Relaxed structures: amorphous SiO2/HfO2 with an oxide layer of 50% Eu and 50% Sr

Each slab has the added oxide between SiO2 below and HfO2 above. Learned potentials melted, quenched and relaxed it. DFT then relaxed only its middle, for up to 12 steps.

A slab (Eu4Hf24O106Si24Sr4), relaxed in r2SCAN:
162
Lattice="10.5 0 0 0 10.5 0 0 0 29" pbc="T T F"
O 1.267 0.123 5.244
O 0.49 7.967 5.348
O 6.557 0.323 5.438
O 2.345 2.781 5.416
O 9.202 10.196 5.485
O 3.813 0.568 5.556
O 9.549 5.747 5.737
O 5.148 8.707 5.845
Si 0.176 9.542 5.816
Si 2.338 1.19 5.873
O 1.743 5.409 5.901
O 7.135 4.186 6.062
O 4.388 4.452 6.129
Si 0.481 6.482 6.134
Si 5.132 10.328 6.101
O 7.004 6.656 6.157
Si 2.765 4.144 6.271
Si 8.097 5.47 6.438
Si 7.849 10.387 6.369
Si 6.256 7.944 6.776
Si 5.749 4.013 6.952
O 7.51 8.94 7.04
O 0.181 9.492 7.43
O 1.971 1.234 7.457
O 5.652 2.505 7.506
O 7.8 0.941 7.631
O 5.297 0.058 7.727
O 0.517 6.892 7.708
O 2.685 3.723 7.841
O 8.501 5.274 8.013
O 5.387 7.601 8.107
Si 6.307 1.23 8.278
O 5.978 4.854 8.343
Si 0.326 8.301 8.498
Si 2.272 2.344 8.587
Si 7.355 5.128 9.16
O 0.949 2.801 9.42
O 9.514 7.995 9.428
O 1.49 8.796 9.51
O 3.447 1.973 9.669
Si 5.402 7.185 9.65
O 6.896 6.519 9.832
O 6.386 1.27 9.883
O 3.99 6.432 9.922
O 7.787 4.079 10.273
O 1.668 5.316 10.416
O 8.21 9.98 10.399
Si 1.077 3.822 10.684
Si 8.985 8.646 10.816
O 5.534 8.181 10.968
Si 7.355 0.687 11.095
Si 2.844 6.234 11.061
Si 1.446 8.936 11.134
Si 3.734 2.507 11.198
O 4.83 3.751 11.241
O 8.51 1.826 11.38
O 10.145 3.946 11.361
Si 8.609 3.44 11.517
O 2.222 3.138 11.628
O 2.221 7.606 11.641
O 10.366 8.972 11.651
O 8.078 7.768 11.84
O 2.041 10.206 11.87
Si 6.495 7.473 12.13
O 6.175 5.865 12.231
O 6.645 0.186 12.416
O 4.092 1.627 12.443
O 3.522 5.607 12.399
Si 4.962 4.817 12.474
O 8.107 3.874 12.978
Sr 4.18 9.934 13.232
Eu 0.515 0.359 13.51
O 6.061 7.974 13.593
O 0.133 2.506 13.926
O 5.064 4.302 14.003
Sr 2.61 2.946 14.072
Sr 7.27 9.814 14.586
O 2.267 0.554 14.714
Hf 9.022 3.321 14.681
O 9.774 9.455 14.684
O 8.091 1.687 15.15
O 10.262 5.914 15.142
O 5.191 0.529 15.346
Eu 6.068 6.349 15.317
Eu 5.934 2.59 15.355
O 1.996 4.364 15.778
O 7.464 4.402 15.799
Hf 10.151 7.891 15.753
O 7.983 7.514 15.905
O 1.574 7.774 15.909
O 4.502 7.814 16.016
Si 0.562 4.961 16.17
O 9.9 3.833 16.519
O 4.109 2.842 16.608
Eu 3.31 0.642 16.688
Hf 3.054 7.559 17.22
Sr 8.256 0.609 17.447
O 1.127 5.625 17.581
O 1.766 2.244 17.703
O 6.879 2.573 17.654
Hf 2.886 3.944 17.724
O 3.842 5.739 17.692
O 6.566 5.977 17.667
O 9.746 8.602 17.693
O 6.742 9.294 17.684
Hf 8.03 4.316 17.846
Hf 7.882 7.653 17.929
O 2.317 9.387 17.871
O 9.05 6.057 18.416
O 4.606 0.652 18.704
O 10.029 0.554 18.841
O 4.413 7.78 19.037
O 9.638 3.686 19.075
Hf 0.791 9.438 19.127
O 4.39 3.867 19.204
Hf 5.276 5.833 19.214
Hf 0.559 2.185 19.263
Hf 5.689 2.287 19.254
Hf 5.567 9.454 19.273
Hf 0.238 5.582 19.358
O 1.675 4.099 19.687
O 6.894 4.213 19.66
O 1.232 7.466 19.651
O 6.903 0.614 19.783
O 6.923 7.628 19.75
O 1.775 0.574 19.85
O 0.467 2.331 21.364
O 5.713 2.337 21.369
O 0.459 5.835 21.368
O 5.71 5.831 21.354
O 0.46 9.326 21.369
O 5.713 9.327 21.362
O 2.991 2.329 21.563
O 8.24 2.334 21.557
O 2.985 5.831 21.556
O 8.238 5.834 21.567
O 2.988 9.329 21.557
O 8.239 9.335 21.57
Hf 1.876 0.58 21.849
Hf 1.875 4.08 21.847
Hf 7.124 4.084 21.848
Hf 7.126 7.583 21.848
Hf 7.127 0.584 21.853
Hf 1.87 7.581 21.851
Hf 9.71 2.333 22.946
Hf 4.461 5.83 22.939
Hf 4.459 9.328 22.945
Hf 4.459 2.331 22.952
Hf 9.709 5.832 22.955
Hf 9.711 9.332 22.956
O 0.504 0.582 23.319
O 5.752 0.58 23.32
O 0.504 4.084 23.319
O 5.753 4.087 23.32
O 0.503 7.583 23.329
O 5.752 7.577 23.315
O 3.313 0.579 23.376
O 8.564 0.589 23.381
O 3.313 4.082 23.373
O 8.562 4.081 23.376
O 3.312 7.58 23.372
O 8.561 7.583 23.381

A slab (Eu4Hf24O106Si24Sr4), relaxed in r2SCAN:
162
Lattice="10.5 0 0 0 10.5 0 0 0 29" pbc="T T F"
O 7.506 3.908 5.202
O 5.923 6.235 5.392
O 10.264 2.8 5.48
Si 8.931 3.667 5.989
O 4.933 3.802 6.036
Si 6.281 4.722 5.964
O 3.517 6.931 6.021
O 5.306 8.948 6.034
O 1.143 0.468 6.11
O 2.437 2.69 6.116
O 4.754 1.205 6.328
O 9.44 5.187 6.298
Si 5.055 7.336 6.258
Si 0.943 2.064 6.395
O 1.452 8.335 6.516
Si 3.985 2.627 6.665
O 1.377 5.684 6.841
Si 2.263 7.018 7.024
Si 4.836 10.209 6.993
Si 1.723 9.815 7.095
O 8.547 2.899 7.371
O 3.308 9.922 7.42
O 6.855 5.044 7.453
Si 10.419 5.594 7.52
O 5.298 7.05 7.845
O 0.447 2.175 7.965
O 3.798 2.827 8.269
O 10.167 6.987 8.296
O 5.816 10.239 8.298
Si 6.586 6.3 8.437
O 7.691 7.498 8.502
O 1.031 9.946 8.517
Si 9.658 3 8.55
O 2.628 7.058 8.605
O 10.247 4.505 8.702
Si 9.057 7.692 9.327
O 6.239 2.764 9.55
Si 4.668 2.355 9.684
O 3.91 8.963 9.809
O 9.565 9.14 9.762
Si 5.249 9.823 9.761
O 8.904 2.518 9.863
O 6.272 6.081 9.993
Si 2.873 7.782 10.032
Si 0.583 9.685 10.033
O 4.67 0.783 10.123
O 6.359 8.863 10.498
O 1.461 8.414 10.587
Si 7.445 2.59 10.68
O 8.472 7.073 10.801
Si 6.789 7.337 10.949
O 0.683 0.433 11.06
O 4.049 2.901 11.093
O 3.5 6.774 11.105
O 7.195 1.179 11.462
O 7.511 3.859 11.629
Sr 9.706 4.908 11.761
O 10.07 2.615 12.311
O 5.997 6.992 12.315
Si 0.689 1.477 12.356
O 8.449 9.505 12.444
Si 3.668 2.082 12.494
Si 4.303 6.886 12.536
O 3.612 0.415 12.559
O 2.059 2.342 12.582
Si 7.411 0.17 12.75
O 3.876 8.342 13.174
O 5.952 10.079 13.257
O 4.042 5.614 13.392
Si 4.369 9.851 13.545
Sr 6.194 4.54 13.555
O 4.565 2.543 13.747
O 0.445 0.675 13.761
O 8.933 4.825 13.944
Eu 9.914 9.168 14.05
O 7.874 1.024 14.064
O 0.485 7.186 14.112
Eu 9.29 2.714 14.491
O 4.046 10.155 15.103
O 8.401 8.458 15.433
Sr 5.901 1.339 15.467
O 6.696 6.102 15.506
Eu 9.141 6.284 15.525
Hf 1.91 7.152 15.535
Sr 2.038 1.037 15.582
O 3.929 6.651 15.814
O 7.527 3.24 15.892
O 1.024 8.976 15.934
O 0.307 2.864 16.1
O 0.807 5.755 16.317
Si 5.411 6.471 16.361
O 5.663 7.756 17.395
Eu 7.751 9.009 17.46
O 2.587 2.574 17.6
Hf 0.781 4.027 17.583
O 5.565 5.257 17.605
O 9.604 7.635 17.639
O 5.735 10.392 17.649
Hf 7.394 3.876 17.7
O 9.226 4.888 17.69
O 2.426 7.82 17.658
O 9.58 10.396 17.682
O 5.659 2.637 17.763
O 2.421 10.378 17.825
O 2.557 5.063 17.918
Hf 0.642 9.019 17.976
Hf 4.09 9.13 18.063
Hf 4.061 3.753 18.325
O 7.887 2.312 18.826
O 0.468 2.374 19.023
Hf 5.894 1.143 19.236
Hf 9.405 6.39 19.214
Hf 9.404 1.074 19.282
Hf 2.271 1.301 19.254
Hf 2.359 6.509 19.293
Hf 5.911 6.535 19.343
O 7.614 7.549 19.254
O 0.662 7.637 19.526
O 4.164 7.674 19.482
O 7.443 5.048 19.648
O 0.6 5.122 19.625
O 4.046 2.331 19.705
O 4.206 10.329 19.703
O 0.667 10.369 19.74
O 7.585 10.459 19.726
O 4.2 5.129 19.81
O 2.367 1.015 21.379
O 5.868 1.019 21.379
O 9.369 1.014 21.381
O 2.366 6.263 21.363
O 5.864 6.267 21.363
O 9.37 6.263 21.366
O 2.367 3.733 21.564
O 5.869 3.738 21.566
O 9.371 3.733 21.562
O 2.367 8.988 21.571
O 5.869 8.992 21.574
O 9.367 8.988 21.57
Hf 0.62 4.85 21.845
Hf 4.117 4.849 21.845
Hf 7.621 4.849 21.843
Hf 0.618 10.102 21.862
Hf 4.118 10.102 21.861
Hf 7.619 10.103 21.864
Hf 2.368 2.265 22.962
Hf 5.869 2.267 22.961
Hf 9.37 2.267 22.961
Hf 2.366 7.509 22.952
Hf 5.867 7.51 22.952
Hf 9.367 7.511 22.954
O 0.621 0.968 23.338
O 4.119 0.968 23.337
O 7.619 0.97 23.338
O 0.621 6.214 23.322
O 4.116 6.212 23.32
O 7.616 6.215 23.316
O 0.618 3.412 23.38
O 4.117 3.41 23.378
O 7.621 3.412 23.376
O 0.616 8.655 23.384
O 4.116 8.654 23.382
O 7.618 8.655 23.385

A slab (Eu4Hf24O106Si24Sr4), relaxed in r2SCAN:
162
Lattice="10.5 0 0 0 10.5 0 0 0 29" pbc="T T F"
O 0.204 5.249 5.336
O 2.096 7.242 5.469
O 9.776 2.42 5.591
O 7.091 1.838 5.737
O 10 7.893 5.692
O 7.37 8.236 5.674
O 4.869 7.239 5.805
O 8.949 10.359 5.8
Si 0.604 6.722 5.957
Si 8.625 1.405 6.223
Si 10.411 3.842 6.173
O 4.255 3.054 6.341
Si 3.409 7.758 6.314
Si 8.78 8.806 6.273
O 3.461 9.398 6.339
Si 6.324 7.329 6.527
Si 5.748 2.313 6.624
O 7.015 5.874 6.716
O 1.421 3.504 6.756
O 5.224 0.851 7.145
O 9.135 4.276 7.086
O 2.651 1.291 7.332
Si 2.862 2.906 7.263
Si 3.783 0.12 7.37
O 6.499 3.457 7.496
Si 7.624 4.631 7.54
O 0.657 6.54 7.574
O 3.221 7.095 7.792
O 8.755 1.414 7.866
O 8.639 8.682 7.922
O 6.136 8.044 7.991
Si 1.826 6.92 8.616
O 3.176 3.6 8.721
O 3.758 9.966 8.831
Si 7.291 8.768 8.881
O 7.843 4.937 9.104
O 7.026 10.352 9.129
Si 7.924 1.21 9.264
O 1.769 5.544 9.517
O 7.036 2.473 9.796
O 1.802 7.913 9.89
Si 2.403 4.174 10.009
Si 7.394 3.981 10.348
O 9.066 1.079 10.374
O 7.441 8.18 10.369
Si 3.803 10.34 10.424
O 3.037 1.235 10.528
O 1.343 3.134 10.661
O 4.315 6.79 10.75
O 6.118 4.736 11.006
Si 2.969 7.646 11.127
O 3.49 4.38 11.195
O 5.211 10.316 11.211
O 8.645 3.804 11.35
O 3.077 9.241 11.394
Si 1.92 1.86 11.524
Si 4.726 5.376 11.556
Si 9.662 0.558 11.748
O 0.747 0.748 11.711
O 9.406 9.431 11.659
Si 7.922 8.705 11.838
O 0.06 5.417 12.368
O 2.33 6.989 12.424
Eu 0.151 7.55 12.389
Si 9.394 4.379 12.679
O 8.261 7.401 12.673
O 7.097 9.816 12.665
Si 5.431 9.763 12.774
O 2.542 2.218 12.932
O 8.984 1.157 13.099
O 4.808 5.452 13.159
O 5.178 8.248 13.265
O 10.346 3.298 13.555
O 8.269 4.85 13.702
Sr 2.404 4.473 13.841
O 4.905 0.318 13.879
Eu 6.741 6.415 13.983
Si 9.788 1.962 14.34
O 0.439 8.09 14.357
O 0.462 0.96 14.76
Eu 2.849 1.027 14.836
Sr 3.048 7.781 14.754
Sr 6.973 0.745 15.186
O 8.752 2.433 15.468
O 2.587 2.858 15.838
Sr 9.822 5.014 15.791
O 2.027 5.945 15.857
O 7.587 6.189 15.935
Eu 10.444 9.516 15.873
O 2.326 9.678 15.887
O 8.19 9.456 16.168
O 3.668 0.875 17.549
O 0.836 8.26 17.593
O 1.102 0.845 17.737
O 6.409 0.896 17.671
O 0.993 4.238 17.677
O 3.564 4.419 17.748
O 3.441 7.804 17.665
Hf 2.484 2.627 17.828
O 6.313 4.233 17.788
Hf 2.365 6.005 17.797
O 6.242 7.93 17.791
O 8.842 0.954 17.863
Hf 7.335 6.124 17.861
Hf 2.475 9.676 17.938
O 8.818 4.578 18.058
Hf 7.675 9.577 18.101
Hf 7.715 2.647 18.234
O 8.773 7.396 18.387
Hf 5.028 0.862 19.201
Hf 10.3 0.894 19.273
Hf 10.394 4.226 19.314
Hf 4.933 4.38 19.281
Hf 4.888 7.84 19.275
Hf 10.393 8.02 19.315
O 3.916 2.586 19.393
O 3.908 9.64 19.414
O 3.806 6.119 19.5
O 9.189 9.646 19.461
O 9.154 2.631 19.634
O 0.898 6.134 19.555
O 1.185 2.63 19.697
O 6.356 6.093 19.729
O 1.219 9.649 19.743
O 6.401 9.684 19.748
O 6.442 2.55 19.761
O -0.001 0.876 21.391
O 5.247 0.875 21.392
O 5.247 4.375 21.394
O 10.498 4.374 21.389
O 5.248 7.874 21.39
O 10.497 7.881 21.39
O 2.527 0.879 21.586
O 7.777 0.873 21.591
O 2.526 4.378 21.588
O 7.774 4.372 21.588
O 2.526 7.88 21.583
O 7.776 7.876 21.589
Hf 1.412 2.628 21.874
Hf 6.661 2.622 21.877
Hf 1.412 6.13 21.871
Hf 6.662 6.124 21.876
Hf 1.409 9.63 21.872
Hf 6.661 9.625 21.877
Hf 3.995 0.876 22.977
Hf 9.249 0.874 22.979
Hf 3.998 4.377 22.979
Hf 9.249 4.373 22.975
Hf 3.995 7.878 22.974
Hf 9.248 7.877 22.977
O 0.043 2.628 23.347
O 0.044 6.129 23.344
O 0.04 9.63 23.347
O 5.286 9.625 23.345
O 2.85 2.629 23.403
O 5.292 2.625 23.351
O 8.102 2.625 23.404
O 2.852 6.13 23.398
O 5.294 6.129 23.35
O 8.104 6.124 23.399
O 2.845 9.629 23.402
O 8.097 9.625 23.41

A slab (Eu4Hf24O106Si24Sr4), relaxed in r2SCAN:
162
Lattice="10.5 0 0 0 10.5 0 0 0 29" pbc="T T F"
O 7.592 0.254 5.227
O 5.003 0.852 5.217
O 8.409 8.034 5.232
O 2.281 0.068 5.503
O 10.147 10.115 5.453
O 7.334 5.437 5.604
O 4.732 4.597 5.667
O 6.743 2.852 5.772
Si 8.635 9.6 5.754
Si 6.46 1.243 5.887
O 2.041 4.934 5.94
Si 3.574 0.929 6.015
O 3.147 2.494 5.97
O 9.927 5.965 6.037
Si 8.407 6.592 6.062
Si 6.264 4.363 6.222
Si 3.355 4.049 6.355
Si 0.918 10.482 6.401
Si 0.693 5.272 6.808
O 0.814 1.424 7.124
O 8.428 9.501 7.364
O 3.861 0.274 7.491
O 6.341 0.931 7.48
O 0.218 3.897 7.473
O 7.872 6.981 7.555
O 0.94 9.397 7.605
O 5.873 8.886 7.671
O 6.105 4.55 7.854
O 3.555 4.084 7.981
O 1.153 6.205 8.036
Si 7.405 8.448 8.059
Si 5.293 10.36 8.132
Si 0.314 2.493 8.214
O 9.287 2.164 8.607
Si 4.897 4.13 8.894
Si 0.752 9.495 9.184
O 1.273 2.467 9.517
O 1.841 0.049 9.641
O 5.599 2.83 9.593
Si 1.047 6.446 9.623
O 9.751 10.084 9.588
O 5.014 0.022 9.729
O 7.431 8.252 9.68
Si 9.188 1.134 9.848
O 1.125 8.08 9.907
O 4.638 5.26 10.03
O 7.635 1.098 10.317
O 10.128 6.085 10.343
O 2.146 5.612 10.413
Si 1.441 1.237 10.741
Si 6.591 2.289 10.759
Si 4.352 0.684 11.069
O 3.062 1.644 11.135
O 10.156 1.595 11.063
Si 7.357 7.468 11.088
Si 3.562 5.668 11.238
O 7.212 5.856 11.214
O 7.511 3.347 11.541
O 5.508 1.623 11.768
Si 9.901 6.508 11.908
O 3.588 7.14 11.93
O 8.79 7.761 11.874
O 6.098 7.973 11.935
O 1.265 0.132 12.013
O 4.236 9.928 12.146
Si 7.676 4.744 12.337
O 3.816 4.658 12.458
O 9.249 5.169 12.631
Eu 2.113 8.74 12.635
Sr 9.269 10.352 12.647
O 0.645 6.973 12.778
Si 5.556 9.176 12.875
O 6.792 10.154 13.099
O 6.916 4.725 13.749
Sr 4.232 2.744 13.802
Sr 4.966 6.175 13.999
O 5.058 8.641 14.319
O 0.977 9.593 14.43
O 1.848 2.98 14.583
O 6.844 2.054 14.748
Sr 0.439 4.934 14.709
O 8.899 10.22 14.986
Eu 6.593 10.472 15.33
Si 10.259 9.488 15.497
O 4.256 0.956 15.74
O 5.049 4.34 15.677
Hf 7.005 3.613 15.751
Eu 1.972 1.34 15.857
O 8.936 4.268 15.896
O 9.955 7.976 15.941
O 0.33 10.392 16.761
O 5.801 9.789 17.404
O 0.356 2.581 17.524
O 5.741 2.68 17.471
O 0.3 5.932 17.532
O 3.03 5.968 17.485
O 5.653 6.072 17.545
O 8.239 2.485 17.596
O 3.079 2.572 17.595
O 3.033 9.853 17.599
Hf 4.459 4.423 17.737
Eu 4.38 7.919 17.722
Hf 4.46 0.922 17.818
O 8.286 6.055 17.761
O 8.541 9.613 17.766
Hf 9.581 4.314 17.89
Hf 9.534 7.626 17.861
Hf 9.593 0.946 18.016
O 0.666 8.028 18.942
Hf 1.766 6.048 19.042
Hf 6.945 2.627 19.206
Hf 1.768 2.652 19.161
Hf 6.894 6.141 19.192
Hf 1.877 9.643 19.206
Hf 7.038 9.62 19.159
O 0.629 0.777 19.299
O 5.882 0.876 19.342
O 5.811 4.354 19.347
O 5.907 7.947 19.323
O 0.617 4.323 19.369
O 3.129 4.362 19.529
O 3.179 0.905 19.611
O 8.379 4.261 19.585
O 8.394 7.84 19.632
O 3.089 7.86 19.581
O 8.394 0.899 19.658
O 1.994 2.612 21.254
O 7.243 2.615 21.265
O 1.991 6.116 21.258
O 7.239 6.118 21.271
O 1.99 9.607 21.254
O 7.237 9.611 21.267
O 4.523 2.611 21.455
O 9.77 2.613 21.459
O 4.522 6.111 21.452
O 9.768 6.113 21.459
O 4.519 9.609 21.46
O 9.766 9.608 21.463
Hf 3.409 0.859 21.737
Hf 8.658 0.861 21.748
Hf 3.408 4.36 21.736
Hf 3.405 7.859 21.739
Hf 8.655 4.361 21.751
Hf 8.652 7.861 21.753
Hf 0.748 2.609 22.842
Hf 5.993 2.61 22.849
Hf 0.742 6.109 22.845
Hf 0.746 9.607 22.844
Hf 5.987 6.11 22.852
Hf 5.991 9.609 22.852
O 2.041 0.857 23.208
O 7.288 0.862 23.22
O 2.041 4.356 23.211
O 7.287 4.358 23.226
O 2.041 7.862 23.218
O 7.287 7.865 23.231
O 4.846 0.861 23.271
O 10.101 0.861 23.271
O 4.844 4.363 23.268
O 10.1 4.363 23.273
O 4.844 7.857 23.271
O 10.099 7.857 23.275

A slab (Eu4Hf24O106Si24Sr4), relaxed in r2SCAN:
162
Lattice="10.5 0 0 0 10.5 0 0 0 29" pbc="T T F"
O 1.678 7.81 5.019
O 2.26 10.498 5.252
O 1.025 2.388 5.461
O 1.518 5.007 5.517
O 9.948 6.637 5.484
O 4.038 8.484 5.671
O 7.526 5.428 5.79
Si 1.042 6.544 5.8
Si 2.509 8.99 5.777
Si 2.102 1.363 6.127
O 3.497 2.172 6.117
O 5.747 3.474 6.191
Si 0.705 3.779 6.236
O 9.637 4.157 6.21
O 5.216 6.1 6.152
O 5.687 0.768 6.277
Si 9.001 5.64 6.338
Si 6.244 4.941 6.637
Si 4.978 2.168 6.731
Si 4.938 7.596 6.679
O 6.199 8.6 6.951
O 2.074 9.091 7.329
O 1.365 6.654 7.399
Si 6.011 10.142 7.418
O 1.629 1.094 7.675
O 0.963 3.523 7.838
O 8.922 6.267 7.83
O 4.189 7.248 8.047
O 7.383 0.137 8.086
O 9.574 1.588 8.135
O 6.573 4.87 8.244
Si 1.471 7.997 8.325
O 4.911 2.234 8.374
O 4.709 10.22 8.444
Si 0.591 2.062 8.479
O 10.448 8.305 8.752
Si 8.236 1.189 8.954
Si 6.039 3.381 9.041
Si 9.308 7.154 9.122
O 7.406 2.539 9.288
Si 3.864 7.466 9.643
O 2.287 7.83 9.695
O 8.185 8.191 9.746
O 0.76 2.188 10.058
Si 4.757 10.269 10.059
O 8.831 0.294 10.2
O 9.617 6.16 10.324
O 5.361 3.855 10.404
O 4.728 8.641 10.36
O 3.548 0.633 10.668
O 3.98 6.222 10.678
O 6.087 0.349 10.752
Si 8.86 9.289 10.838
Si 0.83 2.67 11.614
Sr 6.781 6.87 11.741
O 10.135 8.738 11.653
O 7.644 9.225 11.94
O 2.419 2.692 11.956
Si 5.484 3.689 12.031
O 0.098 4.081 11.961
Si 3.457 1.468 12.091
Si 6.781 0.088 12.244
Eu 0.221 6.475 12.162
Si 3.763 6.189 12.342
O 4.868 2.241 12.445
O 6.964 4.11 12.438
O 0.069 1.594 12.546
O 7.704 1.256 12.739
O 4.566 4.847 12.748
O 4.516 7.512 12.856
O 2.298 6.172 13.006
O 3.027 0.34 13.158
Eu 8.819 3.072 13.153
O 5.73 10.115 13.35
Hf 4.003 9.235 13.849
O 7.119 7.027 14.013
O 9.75 6.636 14.148
Eu 10.353 10.495 14.116
O 2.277 8.517 14.661
Si 8.453 7.517 14.764
O 8.708 9.113 14.793
O 9.174 1.723 15.096
O 8.506 4.231 15.109
Hf 2.232 6.47 15.282
O 1.198 4.725 15.457
Sr 6.235 5.287 15.627
O 4.409 9.839 15.667
O 1.103 0.468 15.781
Sr 6.815 0.016 15.869
O 4.061 6.444 15.855
Si 8.536 2.86 16.11
Hf 9.96 5.44 16.209
O 8.343 6.864 16.277
O 7.058 2.435 16.482
O 0.753 7.061 16.459
Hf 2.575 9.896 16.48
Sr 1.41 2.527 17.227
O 9.636 3.482 17.153
O 2.864 0.668 17.925
O 2.532 8.543 17.871
O 6.579 8.87 17.891
O 6.428 5.915 18.063
O 2.565 5.934 18.193
O 9.77 5.897 18.206
Eu 4.501 7.207 18.194
O 9.721 8.56 18.267
Hf 8.015 7.401 18.523
Hf 0.951 7.304 18.597
O 4.491 3.736 19.143
O 1.066 3.656 19.328
O 7.958 3.593 19.543
O 4.494 8.843 19.648
Hf 9.705 4.506 19.717
Hf 6.254 4.621 19.666
Hf 2.817 4.676 19.71
Hf 6.286 9.934 19.736
Hf 2.852 10.079 19.672
Hf 9.79 9.947 19.797
O 1.132 8.777 19.939
O 8.054 0.64 19.992
O 0.876 0.74 20.057
O 8.05 6.052 20.133
O 7.889 8.649 20.069
O 4.59 0.736 20.17
O 4.531 6.037 20.167
O 0.933 6.05 20.204
O 2.76 4.861 21.779
O 6.262 4.861 21.78
O 9.762 4.862 21.782
O 2.761 10.111 21.767
O 6.259 10.113 21.768
O 9.762 10.116 21.766
O 2.76 2.137 21.962
O 6.261 2.138 21.966
O 9.761 2.142 21.964
O 2.761 7.385 21.973
O 6.262 7.385 21.972
O 9.762 7.388 21.962
Hf 1.01 1.023 22.25
Hf 4.51 1.021 22.248
Hf 8.011 1.024 22.249
Hf 1.01 6.27 22.262
Hf 4.511 6.271 22.264
Hf 8.012 6.27 22.264
Hf 9.762 8.858 23.349
Hf 2.761 3.603 23.358
Hf 6.261 3.603 23.36
Hf 9.761 3.604 23.362
Hf 2.761 8.859 23.355
Hf 6.262 8.86 23.354
O 1.012 4.897 23.735
O 4.51 4.896 23.733
O 8.01 4.896 23.736
O 1.01 10.149 23.72
O 8.008 10.149 23.718
O 4.509 10.15 23.721
O 1.011 2.454 23.78
O 4.509 2.454 23.778
O 8.011 2.454 23.782
O 1.006 7.709 23.784
O 4.511 7.71 23.787
O 8.015 7.71 23.784

A slab (Eu4Hf24O106Si24Sr4), relaxed in r2SCAN:
162
Lattice="10.5 0 0 0 10.5 0 0 0 29" pbc="T T F"
O 0.426 2.668 5.107
O 3.056 2.138 5.229
O 5.72 2.302 5.172
O 8.345 2.953 5.259
O 6.562 4.777 5.737
Si 6.883 3.196 5.867
Si 4.426 1.811 6.02
Si 9.728 3.36 5.967
Si 1.737 2.535 6.062
O 10.031 4.957 6.092
O 4.343 6.039 6.062
O 3.531 8.483 6.14
O 1.696 6.511 6.24
O 4.562 0.267 6.396
Si 3.181 6.99 6.642
O 1.871 3.975 6.831
Si 5.746 5.693 6.786
Si 0.891 5.282 6.932
O 1.403 1.349 7.139
O 6.633 6.939 7.274
Si 4.098 9.515 7.263
O 4.299 2.592 7.443
O 6.863 2.815 7.462
O 9.836 2.84 7.522
O 9.449 0.381 7.996
Si 0.095 1.511 8.094
O 5.412 4.876 8.148
O 5.341 8.984 8.152
Si 5.512 3.273 8.262
O 3.284 7.019 8.276
O 7.892 8.933 8.324
O 2.936 9.624 8.414
O 0.522 5.616 8.471
Si 6.588 8.017 8.478
Si 2.656 8.241 9.189
Si 8.611 10.1 9.168
O 1.093 7.944 9.412
O 0.593 1.763 9.606
O 5.521 2.888 9.794
O 7.586 0.584 9.929
Si 0.691 6.403 9.873
O 6.502 7.38 9.988
O 9.337 9.35 10.436
O 2.098 5.882 10.633
O 3.485 8.16 10.592
Eu 7.483 2.687 10.681
O 9.948 6.245 10.825
Si 0.281 2.118 11.158
Si 6.328 6.285 11.204
O 9.617 3.229 11.275
O 7.132 4.915 11.303
O 4.705 5.971 11.353
Si 3.258 6.74 11.375
Sr 6.774 9.601 11.836
O 10.307 0.757 11.88
Si 9.993 9.671 11.913
O 1.579 2.613 12.004
O 0.819 8.771 12.091
O 6.862 7.167 12.52
O 6.555 1.956 12.557
Eu 9.54 5.16 12.696
O 2.77 7.066 12.875
Sr 4.742 3.878 12.956
O 8.915 9.479 13.107
Si 1.328 7.8 13.312
Si 1.516 2.684 13.655
O 0.226 6.711 13.665
Si 6.468 1.403 14.068
O 0.103 3.443 14.107
O 2.757 3.57 14.12
O 5.242 5.962 14.13
Si 6.744 6.472 14.067
O 6.359 10.296 14.111
O 1.551 1.218 14.356
O 7.895 5.347 14.36
O 1.86 8.808 14.449
O 5.372 2.24 14.942
O 7.738 1.703 15.089
O 7.169 7.62 15.193
Eu 8.321 9.694 15.359
Sr 3.871 7.515 15.594
Hf 1.246 10.275 15.681
O 9.961 0.662 16.023
Eu 9.52 2.821 15.968
O 1.819 6.23 16.024
O 10.475 8.453 16.195
O 3.223 9.932 16.309
Sr 2.581 3.877 16.467
Si 0.522 6.958 16.62
Hf 6.308 1.949 16.79
O 5.832 5.768 16.782
O 9.747 5.878 16.819
Hf 7.734 6.351 16.807
O 7.165 0.215 17.253
O 1.865 1.27 17.25
O 4.338 1.87 17.338
O 7.63 3.318 17.352
Si 3.356 0.555 17.456
O 0.353 3.439 17.905
O 7.758 8.009 17.892
O 3.977 7.273 18.181
O 0.963 7.103 18.254
O 3.975 4.127 18.402
Hf 5.193 5.695 18.634
O 0.419 10.265 18.675
O 7.445 5.555 18.77
O 3.978 10.393 18.769
Hf 0.647 1.677 19.007
O 6.249 1.832 19.14
Hf 7.559 0.168 19.214
Hf 0.34 5.209 19.174
O 8.912 1.69 19.346
Hf 7.667 3.461 19.461
Hf 4.268 2.615 19.594
Hf 0.417 8.532 19.587
Hf 4.208 8.576 19.62
O 2.427 1.931 19.75
Hf 7.729 7.411 19.829
O 9.64 6.821 19.908
O 5.714 7.05 20.036
O 5.782 4.142 20.122
O 9.352 4.242 20.134
O 1.939 4.771 20.071
O 8.944 9.345 20.051
O 6.056 9.591 20.074
O 2.285 8.979 20.16
O 0.526 3.006 21.735
O 4.028 3.007 21.731
O 7.535 3.004 21.735
O 0.525 8.258 21.724
O 4.027 8.259 21.725
O 7.531 8.254 21.727
O 0.525 0.285 21.918
O 4.029 0.285 21.921
O 7.529 0.281 21.916
O 0.524 5.532 21.927
O 4.025 5.531 21.928
O 7.528 5.531 21.927
Hf 2.273 4.417 22.217
Hf 5.776 4.419 22.218
Hf 9.276 4.414 22.221
Hf 2.275 9.67 22.205
Hf 5.777 9.668 22.208
Hf 9.277 9.664 22.204
Hf 0.525 1.749 23.314
Hf 7.529 1.747 23.314
Hf 4.028 1.753 23.313
Hf 0.524 7.006 23.31
Hf 4.024 7.007 23.311
Hf 7.527 7.004 23.313
O 2.276 0.603 23.733
O 5.781 0.603 23.737
O 9.275 0.598 23.734
O 2.278 3.044 23.688
O 5.775 3.045 23.688
O 9.277 3.041 23.696
O 2.273 5.857 23.741
O 5.776 5.859 23.74
O 9.274 5.855 23.744
O 2.273 8.298 23.677
O 5.772 8.299 23.683
O 9.276 8.296 23.683
